Relaxed surfaces of LaIr3B (Cm)

Miller indices refer to the conventional cell with roughly a = 9.6 Å, b = 5.5 Å, c = 18.2 Å, beta = 100.1°. A slab's termination, or an adsorbate's site, needn't be the most stable one. Unless it was free, the lattice is the bulk crystal's, which may come from another functional.

A (001) slab (12 B, 36 Ir and 12 La atoms), relaxed in RPBE with the first 42 atoms held:
60
Lattice="5.5759 0 0 -0.0377 9.6793 0 0 0 33.7564" pbc="T T F"
La 2.795 1.621 11.601
B 0.01 3.239 11.626
B 2.761 4.835 11.575
La -0.011 6.461 11.601
B 2.779 8.079 11.626
B 5.531 9.675 11.575
Ir 0.006 1.616 13.203
Ir 1.393 4.042 13.187
Ir 4.175 4.043 13.203
Ir 2.775 6.455 13.203
Ir 1.368 8.882 13.203
Ir 4.162 8.881 13.187
B 0.056 0.032 14.746
B 5.525 3.204 14.736
B 2.825 4.872 14.746
B 2.719 8.044 14.736
La 2.791 1.619 14.866
La -0.016 6.458 14.866
Ir 1.384 4.037 16.104
Ir 4.154 8.876 16.104
Ir 0.001 1.617 16.29
Ir 4.173 4.038 16.29
Ir 2.77 6.457 16.29
Ir 1.366 8.877 16.29
La 2.782 1.614 18.426
Ir 0.235 3.37 18.421
Ir 2.54 4.707 18.427
La -0.024 6.453 18.426
Ir 3.004 8.21 18.421
Ir 5.309 9.547 18.427
Ir 5.563 1.615 20.498
Ir 4.165 4.026 20.498
Ir 2.756 6.455 20.498
Ir 1.358 8.866 20.498
Ir 1.371 4.029 20.719
Ir 4.141 8.869 20.719
La 2.782 1.613 22.021
La -0.025 6.453 22.021
B 0.052 0.03 22.117
B 2.821 4.87 22.117
B 5.531 3.208 22.169
B 2.724 8.047 22.169
Ir 2.818 8.14 7.889
La 5.541 7.007 8.202
La 2.806 1.148 8.258
Ir 0.002 1.637 10.15
Ir 1.378 4.018 10.182
Ir 4.186 4.025 10.193
Ir 2.773 6.476 10.168
Ir 1.38 8.886 10.175
Ir 4.128 8.881 10.182
Ir 5.542 1.589 23.637
Ir 1.404 4.032 23.552
Ir 4.149 4.01 23.614
Ir 2.778 6.438 23.633
Ir 1.361 8.891 23.621
Ir 4.159 8.891 23.565
La 2.598 1.999 25.418
La 0.065 5.991 25.465
Ir 2.591 4.749 25.872

A (001) slab with N added as an adsorbate (12 B, 36 Ir, 12 La and 1 N atoms), relaxed in RPBE with the first 51 atoms held:
61
Lattice="5.5759 0 0 -0.0377 9.6793 0 0 0 33.7564" pbc="T T F"
Ir 2.591 4.749 6.634
La 0.065 5.991 7.041
La 2.598 1.999 7.088
Ir 5.542 1.589 8.869
Ir 4.149 4.01 8.893
Ir 2.778 6.438 8.873
Ir 1.361 8.891 8.886
Ir 4.159 8.891 8.942
Ir 1.404 4.032 8.955
B 5.531 3.208 10.338
B 2.724 8.047 10.338
B 0.052 0.03 10.389
B 2.821 4.87 10.389
La 2.782 1.613 10.486
La -0.025 6.453 10.486
Ir 1.371 4.029 11.788
Ir 4.141 8.869 11.788
Ir 5.563 1.615 12.009
Ir 4.165 4.026 12.009
Ir 2.756 6.455 12.009
Ir 1.358 8.866 12.009
La 2.782 1.614 14.08
Ir 0.235 3.37 14.085
Ir 2.54 4.707 14.079
La -0.024 6.453 14.08
Ir 3.004 8.21 14.085
Ir 5.309 9.547 14.079
Ir 0.001 1.617 16.216
Ir 4.173 4.038 16.216
Ir 2.77 6.457 16.216
Ir 1.366 8.877 16.216
Ir 1.384 4.037 16.403
Ir 4.154 8.876 16.403
La 2.791 1.619 17.641
La -0.016 6.458 17.641
B 0.056 0.032 17.76
B 5.525 3.204 17.771
B 2.825 4.872 17.76
B 2.719 8.044 17.771
Ir 0.006 1.616 19.303
Ir 1.393 4.042 19.319
Ir 4.175 4.043 19.303
Ir 2.775 6.455 19.303
Ir 1.368 8.882 19.303
Ir 4.162 8.881 19.319
La 2.795 1.621 20.905
B 0.01 3.239 20.88
B 2.761 4.835 20.932
La -0.011 6.461 20.905
B 2.779 8.079 20.88
B 5.531 9.675 20.932
Ir 5.568 1.624 22.346
Ir 1.389 4.013 22.332
Ir 4.184 4.021 22.304
Ir 2.771 6.486 22.353
Ir 1.363 8.862 22.399
Ir 4.121 8.874 22.365
La 2.582 1.207 24.196
La 0.227 6.626 24.412
Ir 2.999 7.928 24.585
N 3.977 7.451 25.954

A (001) slab with N added as an adsorbate (12 B, 36 Ir, 12 La and 1 N atoms), relaxed in RPBE with the first 51 atoms held:
61
Lattice="5.5759 0 0 -0.0377 9.6793 0 0 0 33.7564" pbc="T T F"
Ir 2.818 8.14 6.639
La 2.806 1.148 7.008
La 5.541 7.007 6.952
Ir 0.002 1.637 8.9
Ir 1.378 4.018 8.932
Ir 4.186 4.025 8.943
Ir 2.773 6.476 8.918
Ir 1.38 8.886 8.925
Ir 4.128 8.881 8.932
B 2.761 4.835 10.325
B 5.531 9.675 10.325
La 2.795 1.621 10.351
B 0.01 3.239 10.376
La -0.011 6.461 10.351
B 2.779 8.079 10.376
Ir 1.393 4.042 11.937
Ir 4.162 8.881 11.937
Ir 0.006 1.616 11.953
Ir 4.175 4.043 11.953
Ir 2.775 6.455 11.953
Ir 1.368 8.882 11.953
B 0.056 0.032 13.496
B 5.525 3.204 13.486
B 2.825 4.872 13.496
B 2.719 8.044 13.486
La 2.791 1.619 13.616
La -0.016 6.458 13.616
Ir 1.384 4.037 14.854
Ir 4.154 8.876 14.854
Ir 0.001 1.617 15.04
Ir 4.173 4.038 15.04
Ir 2.77 6.457 15.04
Ir 1.366 8.877 15.04
La 2.782 1.614 17.176
Ir 0.235 3.37 17.171
Ir 2.54 4.707 17.177
La -0.024 6.453 17.176
Ir 3.004 8.21 17.171
Ir 5.309 9.547 17.177
Ir 5.563 1.615 19.248
Ir 4.165 4.026 19.248
Ir 2.756 6.455 19.248
Ir 1.358 8.866 19.248
Ir 1.371 4.029 19.469
Ir 4.141 8.869 19.469
La 2.782 1.613 20.771
La -0.025 6.453 20.771
B 0.052 0.03 20.867
B 5.531 3.208 20.919
B 2.821 4.87 20.867
B 2.724 8.047 20.919
Ir 4.159 8.874 22.336
Ir 5.558 1.602 22.375
Ir 1.374 4.029 22.382
Ir 4.164 4.037 22.386
Ir 2.783 6.449 22.408
Ir 1.356 8.875 22.38
La 2.704 1.748 24.063
La 0.009 6.292 24.17
Ir 2.753 4.837 24.551
N 2.709 4.859 26.258

A (001) slab with N added as an adsorbate (12 B, 36 Ir, 12 La and 1 N atoms), relaxed in RPBE with the first 51 atoms held:
61
Lattice="5.5759 0 0 -0.0377 9.6793 0 0 0 33.7564" pbc="T T F"
Ir 2.818 8.14 6.639
La 2.806 1.148 7.008
La 5.541 7.007 6.952
Ir 0.002 1.637 8.9
Ir 1.378 4.018 8.932
Ir 4.186 4.025 8.943
Ir 2.773 6.476 8.918
Ir 1.38 8.886 8.925
Ir 4.128 8.881 8.932
B 2.761 4.835 10.325
B 5.531 9.675 10.325
La 2.795 1.621 10.351
B 0.01 3.239 10.376
La -0.011 6.461 10.351
B 2.779 8.079 10.376
Ir 1.393 4.042 11.937
Ir 4.162 8.881 11.937
Ir 0.006 1.616 11.953
Ir 4.175 4.043 11.953
Ir 2.775 6.455 11.953
Ir 1.368 8.882 11.953
B 0.056 0.032 13.496
B 5.525 3.204 13.486
B 2.825 4.872 13.496
B 2.719 8.044 13.486
La 2.791 1.619 13.616
La -0.016 6.458 13.616
Ir 1.384 4.037 14.854
Ir 4.154 8.876 14.854
Ir 0.001 1.617 15.04
Ir 4.173 4.038 15.04
Ir 2.77 6.457 15.04
Ir 1.366 8.877 15.04
La 2.782 1.614 17.176
Ir 0.235 3.37 17.171
Ir 2.54 4.707 17.177
La -0.024 6.453 17.176
Ir 3.004 8.21 17.171
Ir 5.309 9.547 17.177
Ir 5.563 1.615 19.248
Ir 4.165 4.026 19.248
Ir 2.756 6.455 19.248
Ir 1.358 8.866 19.248
Ir 1.371 4.029 19.469
Ir 4.141 8.869 19.469
La 2.782 1.613 20.771
La -0.025 6.453 20.771
B 0.052 0.03 20.867
B 5.531 3.208 20.919
B 2.821 4.87 20.867
B 2.724 8.047 20.919
Ir 4.16 8.878 22.321
Ir 5.549 1.605 22.377
Ir 1.357 4.037 22.403
Ir 4.142 4.033 22.372
Ir 2.784 6.439 22.384
Ir 1.368 8.896 22.379
La 2.6 1.867 24.094
La 0.153 6.29 24.314
Ir 2.963 4.947 24.548
N 3.833 5.4 25.979

A (001) slab (12 B, 36 Ir and 12 La atoms), relaxed in RPBE with the first 51 atoms held:
60
Lattice="5.5759 0 0 -0.0377 9.6793 0 0 0 33.7564" pbc="T T F"
Ir 2.591 4.749 6.634
La 0.065 5.991 7.041
La 2.598 1.999 7.088
Ir 5.542 1.589 8.869
Ir 4.149 4.01 8.893
Ir 2.778 6.438 8.873
Ir 1.361 8.891 8.886
Ir 4.159 8.891 8.942
Ir 1.404 4.032 8.955
B 5.531 3.208 10.338
B 2.724 8.047 10.338
B 0.052 0.03 10.389
B 2.821 4.87 10.389
La 2.782 1.613 10.486
La -0.025 6.453 10.486
Ir 1.371 4.029 11.788
Ir 4.141 8.869 11.788
Ir 5.563 1.615 12.009
Ir 4.165 4.026 12.009
Ir 2.756 6.455 12.009
Ir 1.358 8.866 12.009
La 2.782 1.614 14.08
Ir 0.235 3.37 14.085
Ir 2.54 4.707 14.079
La -0.024 6.453 14.08
Ir 3.004 8.21 14.085
Ir 5.309 9.547 14.079
Ir 0.001 1.617 16.216
Ir 4.173 4.038 16.216
Ir 2.77 6.457 16.216
Ir 1.366 8.877 16.216
Ir 1.384 4.037 16.403
Ir 4.154 8.876 16.403
La 2.791 1.619 17.641
La -0.016 6.458 17.641
B 0.056 0.032 17.76
B 5.525 3.204 17.771
B 2.825 4.872 17.76
B 2.719 8.044 17.771
Ir 0.006 1.616 19.303
Ir 1.393 4.042 19.319
Ir 4.175 4.043 19.303
Ir 2.775 6.455 19.303
Ir 1.368 8.882 19.303
Ir 4.162 8.881 19.319
La 2.795 1.621 20.905
B 0.01 3.239 20.88
B 2.761 4.835 20.932
La -0.011 6.461 20.905
B 2.779 8.079 20.88
B 5.531 9.675 20.932
Ir 1.381 4.017 22.323
Ir 4.186 4.022 22.311
Ir 2.77 6.478 22.337
Ir 1.379 8.885 22.322
Ir 4.127 8.887 22.328
Ir -0.003 1.638 22.359
La 2.754 1.154 24.245
La -0.024 7.006 24.3
Ir 2.778 8.135 24.615

A (110) slab (12 B, 36 Ir and 12 La atoms), relaxed in RPBE with the first 21 atoms held:
60
Lattice="5.5759 0 0 2.7779 18.1879 0 0 0 25.0888" pbc="T T F"
B 5.554 6.101 10.729
Ir 4.161 15.037 10.68
Ir 7.008 15.027 10.676
Ir 5.84 9.787 10.891
B 5.56 13.505 11.384
La 5.59 17.759 11.745
Ir 5.611 1.393 11.863
La 2.824 2.839 12.029
Ir 5.611 4.434 12.176
La 2.82 6.09 12.32
Ir 5.606 7.509 12.448
La 2.811 9.636 12.641
Ir 5.592 11.7 12.822
La 2.811 13.217 12.959
Ir 5.591 14.819 13.138
La 2.792 16.568 13.268
B 5.597 2.668 13.645
B 5.661 5.831 13.89
Ir 1.471 1.173 14.33
Ir 4.197 1.16 14.327
Ir 5.376 9.483 14.38
La 5.362 9.711 8.188
Ir 2.85 12.178 8.15
La 5.577 13.589 8.255
Ir 2.813 15.235 8.357
La 5.453 17.173 8.506
B 2.806 3.053 9.187
B 2.81 6.174 9.332
Ir 1.399 1.587 9.546
Ir 4.247 1.607 9.55
Ir 2.636 9.864 9.58
Ir 1.418 4.597 9.728
Ir 4.19 4.62 9.745
B 2.84 13.615 9.665
Ir 1.371 7.488 9.943
Ir 4.127 7.617 10.005
Ir 2.74 17.391 10.039
B 5.606 3.002 10.356
Ir 4.205 11.893 10.46
Ir 7.003 12.089 10.48
Ir 4.227 4.214 14.577
Ir 1.421 4.263 14.579
B 5.669 13.17 14.596
Ir 4.189 7.115 14.739
Ir 1.44 7.339 14.758
Ir 5.599 16.988 14.954
Ir 7.076 11.529 15.167
Ir 4.236 11.735 15.245
B 2.841 2.605 15.365
Ir 4.232 14.613 15.443
Ir 6.957 14.617 15.449
Ir 3.059 9.392 15.524
B 2.808 5.63 15.705
B 2.785 13.138 15.818
La 3.008 17.125 16.523
Ir 2.84 0.971 16.641
La 5.62 2.485 16.744
Ir 2.795 3.996 17.004
La 5.664 6.059 17.081
Ir 2.837 7.181 17.054

A (110) slab (12 B, 36 Ir and 12 La atoms), relaxed in RPBE with the first 36 atoms held:
60
Lattice="5.5759 0 0 2.7779 18.1879 0 0 0 25.0888" pbc="T T F"
La 5.362 9.711 6.938
Ir 2.85 12.178 6.9
La 5.577 13.589 7.005
Ir 2.813 15.235 7.107
La 5.453 17.173 7.256
B 2.806 3.053 7.937
B 2.81 6.174 8.082
Ir 1.399 1.587 8.296
Ir 4.247 1.607 8.3
Ir 2.636 9.864 8.33
B 2.84 13.615 8.415
Ir 1.418 4.597 8.478
Ir 4.19 4.62 8.495
Ir 1.371 7.488 8.693
Ir 4.127 7.617 8.755
Ir 2.74 17.391 8.789
B 5.606 3.002 9.106
Ir 4.205 11.893 9.21
Ir 7.003 12.089 9.23
Ir 4.161 15.037 9.43
Ir 7.008 15.027 9.426
B 5.554 6.101 9.479
Ir 5.84 9.787 9.641
B 5.56 13.505 10.134
La 5.59 17.759 10.495
Ir 5.611 1.393 10.613
La 2.824 2.839 10.779
Ir 5.611 4.434 10.926
La 2.82 6.09 11.07
Ir 5.606 7.509 11.198
La 2.811 9.636 11.391
Ir 5.592 11.7 11.572
La 2.811 13.217 11.709
Ir 5.591 14.819 11.888
La 2.792 16.568 12.018
B 5.597 2.668 12.395
B 5.647 5.824 12.656
Ir 1.464 1.17 13.081
Ir 4.192 1.165 13.08
Ir 4.227 4.224 13.327
Ir 1.423 4.256 13.326
Ir 5.466 9.524 13.348
B 5.646 13.195 13.349
Ir 4.196 7.151 13.502
Ir 1.446 7.298 13.516
Ir 5.619 17 13.716
Ir 7.058 11.622 13.946
Ir 4.207 11.762 14.015
B 2.831 2.609 14.128
Ir 3.018 9.428 14.216
Ir 4.231 14.647 14.196
Ir 6.947 14.636 14.205
B 2.814 5.65 14.451
B 2.793 13.199 14.611
La 2.968 17.149 15.273
Ir 2.838 0.969 15.39
La 5.618 2.498 15.493
Ir 2.801 4.021 15.753
La 5.653 6.064 15.838
Ir 2.836 7.194 15.81

A (110) slab (12 B, 36 Ir and 12 La atoms), relaxed in RPBE with the first 37 atoms held:
60
Lattice="5.5759 0 0 2.7779 18.1879 0 0 0 25.0888" pbc="T T F"
Ir 2.795 3.996 6.835
La 5.664 6.059 6.758
Ir 2.837 7.181 6.785
La 5.62 2.485 7.095
Ir 2.84 0.971 7.198
La 3.008 17.125 7.316
B 2.785 13.138 8.021
B 2.808 5.63 8.134
Ir 3.059 9.392 8.315
Ir 4.232 14.613 8.396
Ir 6.957 14.617 8.39
B 2.841 2.605 8.474
Ir 4.236 11.735 8.594
Ir 7.076 11.529 8.672
Ir 5.599 16.988 8.884
Ir 4.189 7.115 9.1
Ir 1.44 7.339 9.081
B 5.669 13.17 9.243
Ir 4.227 4.214 9.262
Ir 1.421 4.263 9.26
Ir 1.471 1.173 9.509
Ir 4.197 1.16 9.512
Ir 5.376 9.483 9.458
B 5.661 5.831 9.949
B 5.597 2.668 10.193
La 2.792 16.568 10.57
Ir 5.591 14.819 10.701
La 2.811 13.217 10.879
Ir 5.592 11.7 11.016
La 2.811 9.636 11.198
Ir 5.606 7.509 11.391
La 2.82 6.09 11.519
Ir 5.611 4.434 11.663
La 2.824 2.839 11.81
Ir 5.611 1.393 11.976
La 5.59 17.759 12.094
B 5.56 13.505 12.454
Ir 5.766 9.728 12.796
Ir 4.18 15.109 13.12
Ir 7.003 15.079 13.14
B 5.559 6.098 13.176
Ir 6.984 12.056 13.345
Ir 4.193 11.888 13.36
B 5.604 3.008 13.474
Ir 4.133 7.605 13.821
Ir 2.725 17.41 13.833
Ir 1.393 7.49 13.891
Ir 1.418 4.599 14.115
Ir 4.186 4.615 14.101
B 2.845 13.623 14.087
Ir 1.394 1.595 14.297
Ir 4.248 1.618 14.292
Ir 2.612 9.863 14.277
B 2.811 6.17 14.521
B 2.803 3.052 14.666
La 5.446 17.2 15.347
Ir 2.823 15.212 15.449
La 5.574 13.61 15.532
La 5.402 9.756 15.558
Ir 2.817 12.229 15.651

A (110) slab with N added as an adsorbate (12 B, 36 Ir, 12 La and 1 N atoms), relaxed in RPBE with the first 37 atoms held:
61
Lattice="5.5759 0 0 2.7779 18.1879 0 0 0 25.0888" pbc="T T F"
Ir 2.795 3.996 6.835
La 5.664 6.059 6.758
Ir 2.837 7.181 6.785
La 5.62 2.485 7.095
Ir 2.84 0.971 7.198
La 3.008 17.125 7.316
B 2.785 13.138 8.021
B 2.808 5.63 8.134
Ir 3.059 9.392 8.315
Ir 4.232 14.613 8.396
Ir 6.957 14.617 8.39
B 2.841 2.605 8.474
Ir 4.236 11.735 8.594
Ir 7.076 11.529 8.672
Ir 5.599 16.988 8.884
Ir 4.189 7.115 9.1
Ir 1.44 7.339 9.081
B 5.669 13.17 9.243
Ir 4.227 4.214 9.262
Ir 1.421 4.263 9.26
Ir 1.471 1.173 9.509
Ir 4.197 1.16 9.512
Ir 5.376 9.483 9.458
B 5.661 5.831 9.949
B 5.597 2.668 10.193
La 2.792 16.568 10.57
Ir 5.591 14.819 10.701
La 2.811 13.217 10.879
Ir 5.592 11.7 11.016
La 2.811 9.636 11.198
Ir 5.606 7.509 11.391
La 2.82 6.09 11.519
Ir 5.611 4.434 11.663
La 2.824 2.839 11.81
Ir 5.611 1.393 11.976
La 5.59 17.759 12.094
B 5.56 13.505 12.454
Ir 5.805 9.731 12.814
Ir 4.2 15.127 13.135
B 5.543 6.11 13.177
Ir 7.005 15.072 13.162
Ir 4.212 11.88 13.397
Ir 6.962 12.066 13.375
B 5.606 3.017 13.466
Ir 4.104 7.647 13.81
Ir 1.381 7.478 13.899
B 2.874 13.604 13.891
Ir 2.706 17.431 13.879
Ir 1.412 4.603 14.117
Ir 4.18 4.626 14.098
Ir 1.386 1.598 14.296
Ir 4.252 1.638 14.295
Ir 2.584 9.877 14.296
B 2.813 6.176 14.516
B 2.794 3.06 14.663
La 5.439 17.227 15.362
La 5.542 13.627 15.544
Ir 2.82 15.154 15.471
La 5.354 9.755 15.578
Ir 2.804 12.315 15.673
N 2.576 13.818 16.839

A (110) slab with N added as an adsorbate (12 B, 36 Ir, 12 La and 1 N atoms), relaxed in RPBE with the first 36 atoms held:
61
Lattice="5.5759 0 0 2.7779 18.1879 0 0 0 25.0888" pbc="T T F"
La 5.362 9.711 6.938
Ir 2.85 12.178 6.9
La 5.577 13.589 7.005
Ir 2.813 15.235 7.107
La 5.453 17.173 7.256
B 2.806 3.053 7.937
B 2.81 6.174 8.082
Ir 1.399 1.587 8.296
Ir 4.247 1.607 8.3
Ir 2.636 9.864 8.33
B 2.84 13.615 8.415
Ir 1.418 4.597 8.478
Ir 4.19 4.62 8.495
Ir 1.371 7.488 8.693
Ir 4.127 7.617 8.755
Ir 2.74 17.391 8.789
B 5.606 3.002 9.106
Ir 4.205 11.893 9.21
Ir 7.003 12.089 9.23
Ir 4.161 15.037 9.43
Ir 7.008 15.027 9.426
B 5.554 6.101 9.479
Ir 5.84 9.787 9.641
B 5.56 13.505 10.134
La 5.59 17.759 10.495
Ir 5.611 1.393 10.613
La 2.824 2.839 10.779
Ir 5.611 4.434 10.926
La 2.82 6.09 11.07
Ir 5.606 7.509 11.198
La 2.811 9.636 11.391
Ir 5.592 11.7 11.572
La 2.811 13.217 11.709
Ir 5.591 14.819 11.888
La 2.792 16.568 12.018
B 5.597 2.668 12.395
B 5.651 5.837 12.647
Ir 1.449 1.122 13.075
Ir 4.202 1.119 13.075
Ir 5.463 9.518 13.325
B 5.653 13.178 13.338
Ir 4.233 4.236 13.354
Ir 1.431 4.294 13.368
Ir 4.177 7.145 13.497
Ir 1.444 7.322 13.513
Ir 5.626 16.961 13.812
B 2.824 2.581 13.876
Ir 7.066 11.599 13.938
Ir 4.213 11.753 14.019
Ir 4.234 14.628 14.197
Ir 6.941 14.607 14.21
Ir 3.044 9.425 14.251
B 2.835 5.618 14.577
B 2.794 13.177 14.619
La 2.987 17.087 15.308
Ir 2.832 0.989 15.41
La 5.616 2.419 15.454
Ir 2.815 3.731 15.725
La 5.671 6.031 15.788
Ir 2.836 7.265 15.789
N 2.913 2.192 16.901

A (110) slab with N added as an adsorbate (12 B, 36 Ir, 12 La and 1 N atoms), relaxed in RPBE with the first 36 atoms held:
61
Lattice="5.5759 0 0 2.7779 18.1879 0 0 0 25.0888" pbc="T T F"
La 5.362 9.711 6.938
Ir 2.85 12.178 6.9
La 5.577 13.589 7.005
Ir 2.813 15.235 7.107
La 5.453 17.173 7.256
B 2.806 3.053 7.937
B 2.81 6.174 8.082
Ir 1.399 1.587 8.296
Ir 4.247 1.607 8.3
Ir 2.636 9.864 8.33
B 2.84 13.615 8.415
Ir 1.418 4.597 8.478
Ir 4.19 4.62 8.495
Ir 1.371 7.488 8.693
Ir 4.127 7.617 8.755
Ir 2.74 17.391 8.789
B 5.606 3.002 9.106
Ir 4.205 11.893 9.21
Ir 7.003 12.089 9.23
Ir 4.161 15.037 9.43
Ir 7.008 15.027 9.426
B 5.554 6.101 9.479
Ir 5.84 9.787 9.641
B 5.56 13.505 10.134
La 5.59 17.759 10.495
Ir 5.611 1.393 10.613
La 2.824 2.839 10.779
Ir 5.611 4.434 10.926
La 2.82 6.09 11.07
Ir 5.606 7.509 11.198
La 2.811 9.636 11.391
Ir 5.592 11.7 11.572
La 2.811 13.217 11.709
Ir 5.591 14.819 11.888
La 2.792 16.568 12.018
B 5.597 2.668 12.395
B 5.653 5.788 12.675
Ir 4.184 1.199 13.058
Ir 1.435 1.244 13.177
Ir 1.451 4.24 13.316
Ir 4.235 4.192 13.324
Ir 5.467 9.524 13.334
B 5.67 13.184 13.345
Ir 4.201 7.151 13.49
Ir 1.445 7.305 13.506
Ir 5.613 16.989 13.666
Ir 7.072 11.594 13.942
Ir 4.216 11.754 14.023
Ir 3.036 9.421 14.222
Ir 4.257 14.62 14.175
Ir 6.962 14.641 14.181
B 2.849 2.532 14.26
B 2.806 5.69 14.411
B 2.797 13.198 14.6
Ir 3.079 0.746 15.402
La 3.107 17.105 15.518
La 5.762 2.485 15.637
Ir 2.849 4.127 15.734
La 5.638 6.075 15.822
Ir 2.822 7.216 15.804
N 4.484 0.568 16.573
